Relaxed structures from a DFT study of atomic O adsorbed on bare TaC(100)

They can include metastable forms and reference structures, such as a clean host or a free molecule. Learned potentials proposed many of the starting structures, and made any amorphous part.

A slab (C52OTa52), relaxed in rev-vdW-DF2 with the first 52 atoms held:
105
Lattice="11.3795 0 0 0 11.3795 0 0 0 24.0528" pbc="T T F"
C 0 0 5.011
Ta 2.189 0.438 5.011
C 4.377 0.875 5.011
Ta 6.565 1.313 5.011
C 8.753 1.751 5.011
Ta 10.942 2.189 5.011
C 1.751 2.626 5.011
Ta 3.939 3.064 5.011
C 6.128 3.502 5.011
Ta 8.316 3.939 5.011
C 10.504 4.377 5.011
Ta 1.313 4.815 5.011
C 3.502 5.253 5.011
Ta 5.69 5.69 5.011
C 7.878 6.128 5.011
Ta 10.066 6.565 5.011
C 0.875 7.002 5.011
Ta 3.064 7.44 5.011
C 5.253 7.878 5.011
Ta 7.44 8.316 5.011
C 9.629 8.753 5.011
Ta 0.438 9.191 5.011
C 2.626 9.629 5.011
Ta 4.815 10.066 5.011
C 7.002 10.504 5.011
Ta 9.191 10.942 5.011
Ta 0 0 7.243
C 2.189 0.438 7.243
Ta 4.377 0.875 7.243
C 6.565 1.313 7.243
Ta 8.753 1.751 7.243
C 10.942 2.189 7.243
Ta 1.751 2.626 7.243
C 3.939 3.064 7.243
Ta 6.128 3.502 7.243
C 8.316 3.939 7.243
Ta 10.504 4.377 7.243
C 1.313 4.815 7.243
Ta 3.502 5.253 7.243
C 5.69 5.69 7.243
Ta 7.878 6.128 7.243
C 10.066 6.565 7.243
Ta 0.875 7.002 7.243
C 3.064 7.44 7.243
Ta 5.253 7.878 7.243
C 7.44 8.316 7.243
Ta 9.629 8.753 7.243
C 0.438 9.191 7.243
Ta 2.626 9.629 7.243
C 4.815 10.066 7.243
Ta 7.002 10.504 7.243
C 9.191 10.942 7.243
Ta 2.193 0.437 9.409
Ta 6.579 1.253 9.42
Ta 10.95 2.192 9.414
Ta 3.936 3.071 9.414
Ta 8.314 3.934 9.409
Ta 1.313 4.815 9.414
Ta 5.691 5.694 9.409
Ta 10.07 6.558 9.414
Ta 3.056 7.436 9.414
Ta 7.427 8.377 9.421
Ta 0.433 9.192 9.409
Ta 4.875 10.081 9.42
Ta 9.131 10.928 9.42
C 4.378 0.878 9.499
C 8.757 1.749 9.499
C 1.752 2.624 9.497
C 6.129 3.493 9.497
C 10.501 4.376 9.497
C 3.503 5.253 9.497
C 7.877 6.136 9.497
C 0.874 7.005 9.497
C 5.249 7.879 9.499
C 9.627 8.751 9.499
C 2.635 9.631 9.497
C 7.002 10.504 9.493
C 11.37 11.378 9.497
Ta 4.38 0.877 11.57
Ta 8.754 1.746 11.569
Ta 1.751 2.626 11.567
Ta 6.129 3.503 11.563
Ta 10.504 4.376 11.567
Ta 3.501 5.252 11.567
Ta 7.877 6.125 11.563
Ta 0.875 7.003 11.567
Ta 5.252 7.882 11.57
Ta 9.624 8.753 11.57
Ta 2.624 9.629 11.563
Ta 0.002 11.378 11.563
C 2.189 0.436 11.735
C 6.563 1.325 11.721
C 10.942 2.184 11.733
C 3.943 3.064 11.733
C 8.315 3.938 11.735
C 1.313 4.815 11.744
C 5.691 5.691 11.735
C 10.062 6.564 11.733
C 3.064 7.445 11.733
C 7.443 8.304 11.721
C 0.436 9.193 11.735
C 4.802 10.065 11.721
C 9.203 10.943 11.721
Ta 7.002 10.505 12.178
O 7.004 10.505 13.922

A slab (C52OTa52), relaxed in vdW-DF2 with the first 52 atoms held:
105
Lattice="11.6168 0 0 0 11.6168 0 0 0 24.5544" pbc="T T F"
C 0 0 5.115
Ta 2.235 0.447 5.115
C 4.468 0.893 5.115
Ta 6.702 1.34 5.115
C 8.936 1.787 5.115
Ta 11.17 2.235 5.115
C 1.787 2.68 5.115
Ta 4.021 3.128 5.115
C 6.255 3.575 5.115
Ta 8.49 4.021 5.115
C 10.723 4.468 5.115
Ta 1.34 4.915 5.115
C 3.575 5.362 5.115
Ta 5.808 5.808 5.115
C 8.043 6.255 5.115
Ta 10.276 6.702 5.115
C 0.893 7.148 5.115
Ta 3.128 7.596 5.115
C 5.362 8.043 5.115
Ta 7.596 8.49 5.115
C 9.83 8.936 5.115
Ta 0.447 9.383 5.115
C 2.68 9.83 5.115
Ta 4.915 10.276 5.115
C 7.148 10.723 5.115
Ta 9.383 11.17 5.115
Ta 0 0 7.394
C 2.235 0.447 7.394
Ta 4.468 0.893 7.394
C 6.702 1.34 7.394
Ta 8.936 1.787 7.394
C 11.17 2.235 7.394
Ta 1.787 2.68 7.394
C 4.021 3.128 7.394
Ta 6.255 3.575 7.394
C 8.49 4.021 7.394
Ta 10.723 4.468 7.394
C 1.34 4.915 7.394
Ta 3.575 5.362 7.394
C 5.808 5.808 7.394
Ta 8.043 6.255 7.394
C 10.276 6.702 7.394
Ta 0.893 7.148 7.394
C 3.128 7.596 7.394
Ta 5.362 8.043 7.394
C 7.596 8.49 7.394
Ta 9.83 8.936 7.394
C 0.447 9.383 7.394
Ta 2.68 9.83 7.394
C 4.915 10.276 7.394
Ta 7.148 10.723 7.394
C 9.383 11.17 7.394
Ta 2.24 0.444 9.593
Ta 6.72 1.258 9.611
Ta 11.183 2.239 9.6
Ta 4.017 3.141 9.6
Ta 8.486 4.016 9.593
Ta 1.34 4.915 9.598
Ta 5.811 5.813 9.593
Ta 10.281 6.689 9.6
Ta 3.115 7.59 9.6
Ta 7.578 8.571 9.612
Ta 0.441 9.386 9.593
Ta 4.997 10.296 9.611
Ta 9.301 11.152 9.611
C 4.47 0.898 9.721
C 8.94 1.786 9.721
C 1.79 2.678 9.718
C 6.257 3.564 9.718
C 10.719 4.465 9.718
C 3.578 5.365 9.718
C 8.04 6.266 9.718
C 0.89 7.152 9.718
C 5.358 8.043 9.721
C 9.828 8.932 9.721
C 2.691 9.832 9.718
C 7.148 10.723 9.685
C 11.606 11.615 9.718
Ta 4.476 0.892 11.819
Ta 8.934 1.778 11.818
Ta 1.789 2.679 11.818
Ta 6.257 3.575 11.812
Ta 10.721 4.466 11.818
Ta 3.576 5.363 11.818
Ta 8.041 6.253 11.812
Ta 0.892 7.151 11.818
Ta 5.364 8.051 11.819
Ta 9.821 8.939 11.819
Ta 2.68 9.831 11.812
Ta 0.002 11.615 11.812
C 2.234 0.445 11.98
C 6.7 1.347 11.973
C 11.17 2.229 11.976
C 4.026 3.127 11.976
C 8.488 4.021 11.98
C 1.34 4.915 11.988
C 5.81 5.809 11.98
C 10.272 6.701 11.976
C 3.128 7.6 11.976
C 7.598 8.482 11.973
C 0.447 9.385 11.98
C 4.908 10.275 11.973
C 9.389 11.171 11.973
Ta 7.148 10.724 12.509
O 7.15 10.724 14.27

A slab (C52OTa52), relaxed in RPBE with the first 52 atoms held:
105
Lattice="11.4601 0 0 0 11.4601 0 0 0 24.2232" pbc="T T F"
C 0 0 5.047
Ta 2.204 0.441 5.047
C 4.408 0.881 5.047
Ta 6.612 1.322 5.047
C 8.815 1.763 5.047
Ta 11.02 2.204 5.047
C 1.763 2.644 5.047
Ta 3.966 3.085 5.047
C 6.171 3.526 5.047
Ta 8.375 3.966 5.047
C 10.579 4.408 5.047
Ta 1.322 4.849 5.047
C 3.526 5.29 5.047
Ta 5.73 5.73 5.047
C 7.934 6.171 5.047
Ta 10.137 6.612 5.047
C 0.881 7.052 5.047
Ta 3.085 7.493 5.047
C 5.29 7.934 5.047
Ta 7.493 8.375 5.047
C 9.697 8.815 5.047
Ta 0.441 9.256 5.047
C 2.644 9.697 5.047
Ta 4.849 10.137 5.047
C 7.052 10.579 5.047
Ta 9.256 11.02 5.047
Ta 0 0 7.294
C 2.204 0.441 7.294
Ta 4.408 0.881 7.294
C 6.612 1.322 7.294
Ta 8.815 1.763 7.294
C 11.02 2.204 7.294
Ta 1.763 2.644 7.294
C 3.966 3.085 7.294
Ta 6.171 3.526 7.294
C 8.375 3.966 7.294
Ta 10.579 4.408 7.294
C 1.322 4.849 7.294
Ta 3.526 5.29 7.294
C 5.73 5.73 7.294
Ta 7.934 6.171 7.294
C 10.137 6.612 7.294
Ta 0.881 7.052 7.294
C 3.085 7.493 7.294
Ta 5.29 7.934 7.294
C 7.493 8.375 7.294
Ta 9.697 8.815 7.294
C 0.441 9.256 7.294
Ta 2.644 9.697 7.294
C 4.849 10.137 7.294
Ta 7.052 10.579 7.294
C 9.256 11.02 7.294
Ta 2.21 0.44 9.476
Ta 6.626 1.259 9.488
Ta 11.027 2.208 9.481
Ta 3.963 3.093 9.481
Ta 8.373 3.961 9.476
Ta 1.322 4.849 9.481
Ta 5.731 5.736 9.476
Ta 10.142 6.604 9.481
Ta 3.078 7.489 9.481
Ta 7.479 8.438 9.489
Ta 0.434 9.257 9.476
Ta 4.912 10.153 9.488
Ta 9.193 11.005 9.488
C 4.41 0.884 9.562
C 8.818 1.761 9.562
C 1.764 2.643 9.558
C 6.173 3.518 9.559
C 10.576 4.407 9.558
C 3.528 5.29 9.558
C 7.932 6.18 9.559
C 0.881 7.055 9.558
C 5.287 7.935 9.562
C 9.695 8.813 9.562
C 2.653 9.699 9.559
C 7.052 10.579 9.554
C 11.451 11.458 9.559
Ta 0.003 -0.001 11.638
Ta 4.412 0.883 11.646
Ta 8.816 1.758 11.645
Ta 1.763 2.645 11.642
Ta 6.172 3.529 11.638
Ta 10.578 4.407 11.642
Ta 3.526 5.289 11.642
Ta 7.933 6.168 11.638
Ta 0.882 7.052 11.642
Ta 5.289 7.938 11.646
Ta 9.692 8.816 11.646
Ta 2.642 9.697 11.638
C 2.204 0.44 11.825
C 6.609 1.336 11.814
C 11.02 2.2 11.824
C 3.971 3.086 11.824
C 8.374 3.966 11.825
C 1.322 4.849 11.836
C 5.731 5.731 11.825
C 10.134 6.611 11.824
C 3.085 7.498 11.824
C 7.496 8.361 11.814
C 0.44 9.258 11.825
C 4.835 10.136 11.814
C 9.269 11.021 11.814
Ta 7.052 10.579 12.284
O 7.054 10.579 14.033
